Relaxed structures: Pm-3m YZn(111) on I4/mcm SrS2(001)

5 cells of YZn(111) on 3 of SrS2(001), with [1-21] along [1-10]; the film is strained by +3.1% and −0.8% in the plane and −0.6% along its normal. The learned potential PET-MAD placed the film on the substrate, for up to three pairs of terminations. DFT then relaxed up to 6 Å on each side of the interface, with the rest of the substrate held and the rest of the film rigid, and the same atoms of each slab alone.

The interface (60 S, 30 Sr, 30 Y and 30 Zn atoms), relaxed in r2SCAN+rVV10:
150
Lattice="6.1029 6.1029 0 -12.2057 6.1029 0 0 0 44.8" pbc="T T F"
S -8.42 5.364 6.906
S -2.317 5.364 6.906
S 3.786 5.364 6.906
S -9.89 6.848 6.906
S -3.787 6.848 6.906
S 2.316 6.848 6.906
Sr -3.047 3.053 8.53
Sr -6.1 6.098 8.521
Sr 0.003 6.098 8.521
Sr -9.15 9.156 8.53
Sr -3.047 9.156 8.53
Sr -6.1 12.201 8.521
S 0.743 2.308 10.376
S -6.847 3.8 10.383
S -0.744 3.8 10.383
S -5.36 8.41 10.376
S 0.743 8.41 10.376
S -6.847 9.903 10.383
S -9.902 5.358 10.482
S -3.799 5.358 10.482
S 2.304 5.358 10.482
S -8.406 6.846 10.481
S -2.303 6.846 10.481
S 3.799 6.846 10.481
Sr 0 0 12.35
Sr -3.051 3.051 12.35
Sr 3.051 3.051 12.35
Sr -6.103 6.103 12.35
Sr 0 6.103 12.35
Sr -3.051 9.154 12.35
S -0.743 2.308 14.259
S -5.359 3.795 14.259
S 0.743 3.795 14.259
S -8.411 5.359 14.259
S -2.308 5.359 14.259
S 3.795 5.359 14.259
S -9.898 6.846 14.259
S -3.795 6.846 14.259
S 2.308 6.846 14.259
S -6.846 8.411 14.259
S -0.743 8.411 14.259
S -5.359 9.898 14.259
Sr 0 0 16.168
Sr -3.051 3.051 16.168
Sr 3.051 3.051 16.168
Sr -6.103 6.103 16.168
Sr 0 6.103 16.168
Sr -3.051 9.154 16.168
S 0.743 2.308 18.077
S -6.846 3.795 18.077
S -0.743 3.795 18.077
S -9.898 5.36 18.077
S -3.795 5.359 18.077
S 2.308 5.359 18.077
S -8.411 6.846 18.077
S -2.308 6.846 18.077
S 3.795 6.846 18.077
S -5.359 8.411 18.077
S 0.743 8.411 18.077
S -6.846 9.898 18.077
Sr 0 0 19.986
Sr -3.051 3.051 19.986
Sr 3.051 3.051 19.986
Sr -6.103 6.103 19.986
Sr 0 6.103 19.986
Sr -3.051 9.154 19.986
S -2.313 5.365 21.642
S -3.798 6.848 21.628
S -5.378 3.785 21.695
S -0.757 8.401 21.719
S 0.73 3.82 22.017
S -8.388 5.338 22
S -9.865 6.868 22.049
S 2.282 6.872 22.03
S -6.864 8.423 22.044
S -5.326 9.886 21.991
S -0.752 2.296 22.051
S 3.795 5.375 22.068
Sr -3.184 3.296 23.727
Sr -5.902 5.995 23.735
Sr -0.227 6.199 23.809
Sr -2.967 8.967 23.793
Sr -5.962 12.133 23.991
Sr 2.978 3.16 24.055
S -3.09 6.181 24.723
S -0.01 9.099 25.029
S -4.051 10.586 26.106
S 1.319 5.067 26.156
S -6.736 6.942 26.359
S -2.333 3.021 26.494
Y -6.455 9.542 26.93
Y 0.334 2.63 26.973
Y -7.511 4.372 26.97
Y 1.419 7.731 26.991
Y -3.046 5.774 27.242
Zn -8.828 7.867 27.971
Zn 4.872 6.316 28.1
Zn -3.693 8.758 28.233
Zn -0.199 5.448 28.295
Zn -5.148 4.034 28.566
Y 2.676 4.442 28.814
Y -10.695 5.632 28.856
Y -5.996 6.815 29.087
Y -2.277 3.051 29.28
Y -1.123 7.97 29.408
Zn -7.952 4.746 30.048
Zn 1.75 7.116 30.037
Zn -6.766 9.75 29.989
Zn 0.645 2.288 30.051
Zn -3.262 5.884 30.247
Y 4.654 6.358 31.118
Y -8.772 7.632 31.072
Y -0.235 5.083 31.165
Y -3.992 8.864 31.155
Y -5.16 3.863 31.335
Zn 2.616 4.324 32.018
Zn -10.836 5.603 32.02
Zn -5.928 6.768 32.116
Zn -2.275 3.115 32.208
Zn -1.098 7.975 32.277
Y 0.543 2.284 33.173
Y -8.001 4.725 33.173
Y -3.119 5.946 33.173
Y 1.763 7.166 33.173
Y -6.781 9.607 33.173
Zn -5.156 3.907 34.188
Zn -0.273 5.128 34.188
Zn 4.609 6.348 34.188
Zn -8.817 7.569 34.188
Zn -3.935 8.79 34.188
Y -2.312 3.091 35.165
Y 2.571 4.311 35.165
Y -10.856 5.532 35.165
Y -5.973 6.753 35.165
Y -1.091 7.973 35.165
Zn 0.539 2.281 36.351
Zn -8.004 4.722 36.351
Zn -3.122 5.942 36.351
Zn 1.76 7.163 36.351
Zn -6.784 9.604 36.351
Y -5.178 3.888 37.239
Y -0.295 5.108 37.239
Y 4.587 6.329 37.239
Y -8.839 7.549 37.239
Y -3.957 8.77 37.239
Zn -2.379 3.026 37.905
Zn 2.503 4.247 37.905
Zn -10.923 5.467 37.905
Zn -6.041 6.688 37.905
Zn -1.158 7.908 37.905

The strained slab of Pm-3m YZn(111) alone (30 Y and 30 Zn atoms), relaxed in r2SCAN+rVV10:
60
Lattice="6.1029 6.1029 0 -12.2057 6.1029 0 0 0 24" pbc="T T F"
Y 0.588 2.394 6.629
Y -7.949 4.834 6.628
Y -3.072 6.048 6.628
Y 1.808 7.279 6.629
Y -6.735 9.714 6.628
Zn -5.105 4.033 7.508
Zn -0.222 5.254 7.506
Zn 4.66 6.474 7.504
Zn -8.766 7.695 7.506
Zn -3.881 8.915 7.504
Y -2.269 3.187 8.583
Y 2.612 4.41 8.578
Y -10.814 5.627 8.578
Y -5.93 6.851 8.581
Y -1.052 8.069 8.58
Zn 0.574 2.364 9.597
Zn -7.971 4.804 9.596
Zn -3.09 6.026 9.597
Zn 1.791 7.246 9.596
Zn -6.753 9.689 9.596
Y -5.136 3.987 10.599
Y -0.253 5.207 10.599
Y 4.63 6.428 10.597
Y -8.797 7.649 10.596
Y -3.916 8.871 10.599
Zn -2.287 3.169 11.585
Zn 2.596 4.39 11.582
Zn -10.831 5.612 11.582
Zn -5.949 6.832 11.584
Zn -1.068 8.052 11.583
Y 0.549 2.348 12.627
Y -7.995 4.789 12.627
Y -3.112 6.01 12.627
Y 1.77 7.231 12.627
Y -6.774 9.672 12.627
Zn -5.149 3.971 13.642
Zn -0.267 5.192 13.642
Zn 4.616 6.413 13.642
Zn -8.811 7.633 13.642
Zn -3.928 8.854 13.642
Y -2.305 3.155 14.619
Y 2.578 4.376 14.619
Y -10.849 5.596 14.619
Y -5.966 6.817 14.619
Y -1.084 8.037 14.619
Zn 0.546 2.345 15.805
Zn -7.997 4.786 15.805
Zn -3.115 6.006 15.805
Zn 1.767 7.227 15.805
Zn -6.777 9.668 15.805
Y -5.171 3.952 16.693
Y -0.289 5.172 16.693
Y 4.594 6.393 16.693
Y -8.833 7.614 16.693
Y -3.95 8.834 16.693
Zn -2.372 3.09 17.358
Zn 2.51 4.311 17.358
Zn -10.916 5.532 17.358
Zn -6.034 6.752 17.358
Zn -1.151 7.973 17.358

The interface (60 S, 30 Sr, 30 Y and 30 Zn atoms), relaxed in r2SCAN+rVV10:
150
Lattice="6.1029 6.1029 0 -12.2057 6.1029 0 0 0 44.8" pbc="T T F"
S -8.42 5.364 6.987
S -2.317 5.364 6.987
S 3.786 5.364 6.987
S -9.89 6.848 6.988
S -3.787 6.848 6.988
S 2.316 6.848 6.988
Sr -3.047 3.053 8.612
Sr -6.1 6.098 8.603
Sr 0.003 6.098 8.603
Sr -9.15 9.156 8.612
Sr -3.047 9.156 8.612
Sr -6.1 12.201 8.603
S 0.743 2.308 10.458
S -6.847 3.8 10.465
S -0.744 3.8 10.465
S -5.36 8.41 10.458
S 0.743 8.41 10.458
S -6.847 9.903 10.465
S -9.902 5.358 10.564
S -3.799 5.358 10.564
S 2.304 5.358 10.564
S -8.406 6.846 10.563
S -2.303 6.846 10.563
S 3.799 6.846 10.563
Sr 0 0 12.432
Sr -3.051 3.051 12.432
Sr 3.051 3.051 12.432
Sr -6.103 6.103 12.432
Sr 0 6.103 12.432
Sr -3.051 9.154 12.432
S -0.743 2.308 14.341
S -5.359 3.795 14.341
S 0.743 3.795 14.341
S -8.411 5.359 14.341
S -2.308 5.359 14.341
S 3.795 5.359 14.341
S -9.898 6.846 14.341
S -3.795 6.846 14.341
S 2.308 6.846 14.341
S -6.846 8.411 14.341
S -0.743 8.411 14.341
S -5.359 9.898 14.341
Sr 0 0 16.25
Sr -3.051 3.051 16.25
Sr 3.051 3.051 16.25
Sr -6.103 6.103 16.25
Sr 0 6.103 16.25
Sr -3.051 9.154 16.25
S 0.743 2.308 18.159
S -6.846 3.795 18.159
S -0.743 3.795 18.159
S -9.898 5.36 18.159
S -3.795 5.359 18.159
S 2.308 5.359 18.159
S -8.411 6.846 18.159
S -2.308 6.846 18.159
S 3.795 6.846 18.159
S -5.359 8.411 18.159
S 0.743 8.411 18.159
S -6.846 9.898 18.159
Sr 0 0 20.067
Sr -3.051 3.051 20.067
Sr 3.051 3.051 20.067
Sr -6.103 6.103 20.067
Sr 0 6.103 20.067
Sr -3.051 9.154 20.067
S 3.79 5.348 21.897
S 2.297 6.842 21.896
S -5.36 3.794 21.954
S 0.749 3.8 21.972
S -2.294 5.349 22.012
S -8.411 5.361 22.001
S -3.791 6.846 21.998
S -9.908 6.859 22.015
S -6.863 8.405 21.971
S -0.748 8.395 21.971
S -5.36 9.896 21.954
S -0.748 2.302 22.085
Sr -6.085 6.088 23.921
Sr -3.064 9.169 23.926
Sr -3.153 3.038 23.961
Sr 3.039 3.133 23.951
Sr 0.082 6.093 23.951
Sr -6.118 12.098 23.962
S 3.305 6.359 25.129
S -6.303 3.259 25.342
S -5.893 8.955 25.339
S -3.194 5.864 25.517
S -9.399 5.956 25.527
S 0.533 3.59 25.653
Zn -1.749 1.303 27.046
Zn -4.696 4.44 26.954
Zn -4.703 10.55 26.962
Zn -0.077 7.702 27.196
Zn -7.562 9.066 27.191
Y -7.709 4.461 27.344
Y 2.237 5.284 27.325
Y -4.709 7.534 27.335
Y -1.553 4.605 27.449
Y -10.662 7.607 27.446
Zn -3.857 2.503 28.404
Zn -6.642 11.389 28.416
Zn -7.249 6.907 28.847
Zn -2.255 7.999 28.842
Zn 0.687 3.733 29.221
Y -1.405 1.643 29.814
Y -4.886 5.097 29.794
Y 0.142 6.707 29.823
Y -8.554 9.288 29.823
Y -4.053 10.358 29.801
Zn -1.922 4.522 30.677
Zn -10.732 7.221 30.661
Zn -5.773 8.074 30.674
Zn -1.067 9.474 30.67
Zn 2.722 5.768 30.877
Y -7.867 6.193 31.74
Y -2.955 7.38 31.744
Y -4.099 2.571 31.896
Y -6.577 11.146 31.901
Y 0.725 3.767 32.009
Zn -1.304 1.74 32.834
Zn -4.965 5.402 32.834
Zn -0.083 6.623 32.834
Zn -8.627 9.064 32.834
Zn -3.745 10.284 32.834
Y -2.125 4.583 33.842
Y 2.757 5.804 33.842
Y -10.669 7.024 33.842
Y -5.787 8.245 33.842
Y -0.904 9.465 33.842
Zn -4.159 2.547 34.857
Zn 0.724 3.768 34.857
Zn -7.821 6.209 34.857
Zn -2.938 7.43 34.857
Zn -6.6 11.091 34.857
Y -1.316 1.728 35.885
Y -4.978 5.389 35.885
Y -0.096 6.61 35.885
Y -8.64 9.051 35.885
Y -3.757 10.272 35.885
Zn -2.142 4.566 36.945
Zn 2.74 5.786 36.945
Zn -10.686 7.007 36.945
Zn -5.804 8.227 36.945
Zn -0.922 9.448 36.945
Y -4.173 2.538 37.787
Y 0.709 3.759 37.787
Y -7.835 6.2 37.787
Y -2.952 7.42 37.787
Y -6.614 11.082 37.787

The strained slab of Pm-3m YZn(111) alone (30 Y and 30 Zn atoms), relaxed in r2SCAN+rVV10:
60
Lattice="6.1029 6.1029 0 -12.2057 6.1029 0 0 0 24" pbc="T T F"
Zn -1.233 1.812 6.631
Zn -4.895 5.473 6.631
Zn -0.013 6.694 6.631
Zn -8.557 9.135 6.631
Zn -3.674 10.356 6.631
Y -2.099 4.612 7.336
Y 2.784 5.832 7.336
Y -10.643 7.053 7.336
Y -5.76 8.274 7.336
Y -0.878 9.494 7.336
Zn -4.151 2.553 8.15
Zn 0.731 3.774 8.15
Zn -7.813 6.215 8.15
Zn -2.93 7.436 8.15
Zn -6.592 11.097 8.15
Y -1.306 1.743 9.388
Y -4.968 5.405 9.388
Y -0.086 6.626 9.388
Y -8.63 9.067 9.388
Y -3.748 10.287 9.388
Zn -2.117 4.592 10.367
Zn 2.766 5.812 10.367
Zn -10.661 7.033 10.367
Zn -5.778 8.253 10.367
Zn -0.896 9.474 10.367
Y -4.158 2.549 11.382
Y 0.724 3.77 11.382
Y -7.82 6.211 11.382
Y -2.937 7.431 11.382
Y -6.599 11.093 11.382
Zn -1.319 1.728 12.403
Zn -4.981 5.39 12.403
Zn -0.099 6.611 12.403
Zn -8.643 9.052 12.403
Zn -3.76 10.273 12.403
Y -2.14 4.571 13.411
Y 2.742 5.792 13.411
Y -10.684 7.012 13.411
Y -5.802 8.233 13.411
Y -0.92 9.453 13.411
Zn -4.174 2.535 14.426
Zn 0.708 3.756 14.426
Zn -7.836 6.197 14.426
Zn -2.954 7.418 14.426
Zn -6.615 11.079 14.426
Y -1.332 1.716 15.454
Y -4.993 5.377 15.454
Y -0.111 6.598 15.454
Y -8.655 9.039 15.454
Y -3.773 10.26 15.454
Zn -2.158 4.554 16.514
Zn 2.724 5.774 16.514
Zn -10.702 6.995 16.514
Zn -5.82 8.215 16.514
Zn -0.937 9.436 16.514
Y -4.189 2.526 17.356
Y 0.694 3.747 17.356
Y -7.85 6.188 17.356
Y -2.968 7.409 17.356
Y -6.63 11.07 17.356
